Relaxed structures from a DFT study of one Ca atom on free-standing graphene with a divacancy whose 4 rim atoms each carry one H

They can include metastable forms and reference structures, such as a clean host or a free molecule. Learned potentials proposed many of the starting structures, and made any amorphous part.

A slab (C70CaH4), relaxed in r2SCAN+rVV10:
75
Lattice="14.7285 0 0 -7.3642 12.7552 0 0 0 14" pbc="T T F"
H 13.734 0.133 5.834
H -6.717 11.94 5.834
C 6.752 10.206 5.935
C 5.495 10.931 5.93
C 6.757 8.815 6.229
C 4.287 10.24 6.223
C 7.963 10.917 6.164
C 5.505 12.335 6.158
C 5.534 8.12 6.405
C 7.998 8.134 6.434
C 4.297 8.834 6.402
C 3.077 10.976 6.425
C 11.7 0.339 6.467
C 9.227 8.858 6.509
C -5.526 10.283 6.477
C 3.089 12.402 6.499
C 9.235 0.353 6.643
C 6.777 6.017 6.63
C 5.547 6.719 6.596
C 8.003 6.726 6.583
C 3.077 8.145 6.594
C 1.854 8.859 6.626
C 1.855 10.276 6.576
C 11.715 1.747 6.733
C 9.245 1.77 6.701
C 8.016 2.481 6.745
C 10.484 2.462 6.742
C 8.012 3.895 6.74
C 6.784 4.604 6.736
C 9.243 4.6 6.733
C 4.32 6.027 6.734
C 9.236 6.02 6.677
C 3.091 6.737 6.734
C 10.455 6.735 6.695
C -4.28 8.156 6.652
C -1.828 8.164 6.749
C 0.627 8.159 6.735
C -3.059 8.873 6.707
C -0.601 8.867 6.74
C -3.078 10.292 6.747
C -0.606 10.287 6.731
C -4.313 11.001 6.739
C 0.627 10.99 6.671
C 0.637 12.403 6.688
C 6.776 0.359 6.766
C 6.784 1.778 6.79
C 5.559 3.905 6.827
C 10.471 3.891 6.776
C 11.691 4.614 6.808
C -3.045 6.029 6.772
C -1.82 6.746 6.794
C 0.634 6.748 6.828
C -1.834 10.995 6.776
C -1.818 12.413 6.807
C 4.324 0.372 6.916
C 5.562 2.49 6.87
C -1.808 3.912 6.915
C 4.33 4.62 6.856
C -0.593 6.044 6.872
C 1.868 6.041 6.856
C 4.332 1.787 6.974
C 12.936 2.489 6.971
C 3.108 3.928 6.991
C -0.586 4.627 6.974
C 1.88 4.637 6.991
C -4.28 12.429 6.975
C 3.116 2.514 7.088
C 0.651 3.938 7.087
C 1.943 0.424 7.266
C 1.906 1.815 7.27
C -0.573 1.877 7.264
C 0.65 2.54 7.269
H 14.158 0.819 7.447
H -6.338 12.651 7.445
Ca 6.217 10.756 8.166

A slab (C70CaH4), relaxed in r2SCAN+rVV10:
75
Lattice="14.7285 0 0 -7.3642 12.7552 0 0 0 14" pbc="T T F"
H 13.678 0.129 5.191
H -6.731 11.912 5.187
C 6.745 10.229 5.534
C 7.975 10.878 5.484
C 5.484 10.957 5.538
C 5.431 12.347 5.49
C 11.661 0.331 5.846
C 6.738 8.83 5.76
C -5.545 10.265 5.836
C 4.277 10.251 5.765
C 5.511 8.128 5.853
C 7.97 8.134 5.869
C 4.282 8.837 5.856
C 9.194 8.845 5.924
C 3.058 10.97 5.879
C 3.062 12.385 5.935
C 9.203 0.343 6.04
C 4.293 6.02 6.045
C 6.749 6.011 5.992
C 9.201 6.013 6.042
C 3.065 6.728 6.045
C 5.518 6.72 5.963
C 7.975 6.716 5.966
C -4.305 8.143 6.029
C 3.06 8.14 5.966
C -3.083 8.859 6.048
C 1.83 8.851 5.996
C 1.828 10.265 5.974
C 0.605 10.975 6.049
C 6.751 0.349 6.124
C 6.757 1.764 6.136
C 9.212 1.76 6.057
C 11.682 1.758 6.092
C 7.986 2.469 6.09
C 10.451 2.466 6.088
C 5.526 3.893 6.13
C 7.981 3.889 6.08
C 10.435 3.886 6.126
C 4.302 4.606 6.133
C 6.754 4.597 6.065
C 9.206 4.595 6.084
C -3.074 6.022 6.117
C 1.837 6.029 6.133
C -1.852 6.734 6.13
C 0.607 6.733 6.129
C 10.427 6.728 6.061
C 0.603 8.149 6.066
C -1.856 8.152 6.084
C -0.623 8.857 6.079
C -3.091 10.284 6.081
C -0.625 10.271 6.086
C -4.32 10.996 6.084
C -1.854 10.981 6.125
C 0.612 12.395 6.071
C 5.529 2.477 6.192
C 3.078 3.908 6.23
C 1.844 4.62 6.23
C 11.657 4.602 6.158
C -0.62 6.027 6.189
C -1.844 12.397 6.159
C 4.301 0.348 6.275
C 4.306 1.774 6.295
C 3.085 2.499 6.334
C -1.851 3.9 6.276
C 0.621 3.922 6.334
C -0.618 4.616 6.294
C 12.882 2.48 6.366
C -4.295 12.397 6.362
C 1.86 1.796 6.481
C 0.624 2.51 6.482
C 1.914 0.394 6.705
C -0.617 1.856 6.709
H 14.105 0.785 6.803
H -6.375 12.608 6.797
Ca 0.941 1.627 8.813

A slab (C70CaH4), relaxed in r2SCAN+rVV10:
75
Lattice="14.7285 0 0 -7.3642 12.7552 0 0 0 14" pbc="T T F"
H 1.259 0.177 5.867
H -0.476 1.179 5.862
H 7.839 11.583 5.868
H 6.11 12.58 5.863
C 1.958 0.482 6.622
C -0.562 1.937 6.616
C 7.923 10.811 6.609
C 5.4 12.267 6.604
C 11.629 0.326 6.868
C 11.66 1.767 6.895
C 12.893 2.514 6.877
C -5.534 10.236 6.873
C 6.7 10.172 6.942
C 5.458 10.889 6.94
C -4.301 10.983 6.902
C -4.271 12.423 6.885
C 1.901 1.86 6.964
C 0.659 2.576 6.961
C 10.441 2.47 7.142
C -3.083 10.279 7.148
C 4.301 0.358 7.206
C -1.842 3.905 7.198
C 9.2 8.844 7.19
C 3.057 12.39 7.186
C 9.202 0.349 7.293
C 9.212 1.768 7.27
C 3.089 2.513 7.342
C 0.631 3.933 7.338
C 10.434 3.886 7.271
C -0.615 4.619 7.347
C 11.658 4.604 7.298
C -4.3 8.145 7.295
C 7.973 8.13 7.332
C 6.727 8.815 7.316
C -3.076 8.863 7.274
C 4.269 10.234 7.314
C -1.853 10.98 7.277
C 3.052 10.971 7.33
C -1.843 12.399 7.305
C 6.748 0.351 7.389
C 4.306 1.777 7.353
C 6.757 1.766 7.438
C 7.987 2.475 7.406
C 9.21 4.593 7.402
C -3.071 6.02 7.385
C 9.208 6.013 7.428
C -1.85 6.736 7.434
C 10.429 6.729 7.381
C -1.852 8.155 7.406
C -0.628 10.273 7.406
C 0.602 10.982 7.429
C 0.612 12.397 7.383
C 5.529 2.476 7.488
C 7.983 3.889 7.461
C -0.622 6.027 7.483
C 7.98 6.721 7.472
C 5.51 8.127 7.534
C 4.282 8.836 7.534
C -0.625 8.859 7.462
C 1.829 10.272 7.471
C 3.076 3.911 7.557
C 5.529 3.893 7.592
C 1.848 4.621 7.556
C 6.756 4.598 7.571
C 6.753 6.013 7.581
C 0.606 6.736 7.589
C 5.523 6.719 7.642
C 3.056 8.143 7.642
C 0.602 8.151 7.57
C 1.83 8.855 7.58
C 4.303 4.605 7.656
C 1.835 6.03 7.653
C 4.295 6.019 7.703
C 3.063 6.73 7.702
Ca 7.357 12.751 8.138

A slab (C70CaH4), relaxed in r2SCAN+rVV10:
75
Lattice="14.7285 0 0 -7.3642 12.7552 0 0 0 14" pbc="T T F"
Ca 1.181 2.04 5.841
H 13.718 0.101 6.545
H -6.773 11.932 6.55
C 6.733 10.212 6.735
C 5.477 10.937 6.734
C 7.957 10.875 6.737
C 5.439 12.328 6.734
C 6.732 8.814 6.92
C 4.267 10.237 6.918
C 11.664 0.323 7.03
C 5.504 8.115 7.015
C 7.969 8.125 7.035
C 4.275 8.824 7.014
C -5.553 10.263 7.034
C 3.052 10.964 7.033
C 7.976 6.708 7.138
C 3.054 8.132 7.147
C 9.191 8.84 7.093
C 1.821 10.262 7.136
C 3.059 12.38 7.092
C 9.202 0.339 7.204
C 9.218 1.757 7.235
C 6.749 6.004 7.182
C 9.204 6.006 7.217
C 5.516 6.711 7.151
C 10.429 6.723 7.239
C -4.307 8.139 7.201
C 1.825 8.847 7.176
C -3.087 8.861 7.232
C 0.6 10.974 7.218
C 0.608 12.393 7.245
C 6.747 0.348 7.326
C 6.757 1.762 7.344
C 11.696 1.751 7.267
C 7.99 2.465 7.283
C 10.462 2.459 7.263
C 7.985 3.885 7.272
C 10.442 3.879 7.303
C 6.757 4.593 7.277
C 9.211 4.588 7.262
C -3.071 6.017 7.314
C 4.292 6.015 7.272
C -1.852 6.732 7.33
C 3.063 6.725 7.269
C 0.6 8.148 7.267
C -1.86 8.152 7.273
C -0.628 8.857 7.265
C -3.101 10.29 7.265
C -0.633 10.271 7.262
C -4.332 11.005 7.272
C -1.862 10.982 7.308
C 5.529 2.476 7.438
C 5.529 3.893 7.386
C 4.307 4.607 7.415
C 11.664 4.596 7.358
C -0.62 6.026 7.424
C 1.836 6.033 7.407
C 0.607 6.735 7.374
C -1.852 12.399 7.369
C 4.294 0.35 7.512
C 12.909 2.468 7.53
C -1.844 3.894 7.5
C -4.317 12.414 7.537
C 4.307 1.776 7.588
C 3.087 3.918 7.607
C -0.615 4.618 7.575
C 1.849 4.632 7.602
C 1.878 0.418 7.842
C -0.578 1.836 7.839
C 3.097 2.512 7.79
C 0.626 3.938 7.783
C 1.889 1.82 8.078
C 0.63 2.546 8.075
H 14.104 0.809 8.158
H -6.353 12.621 8.159
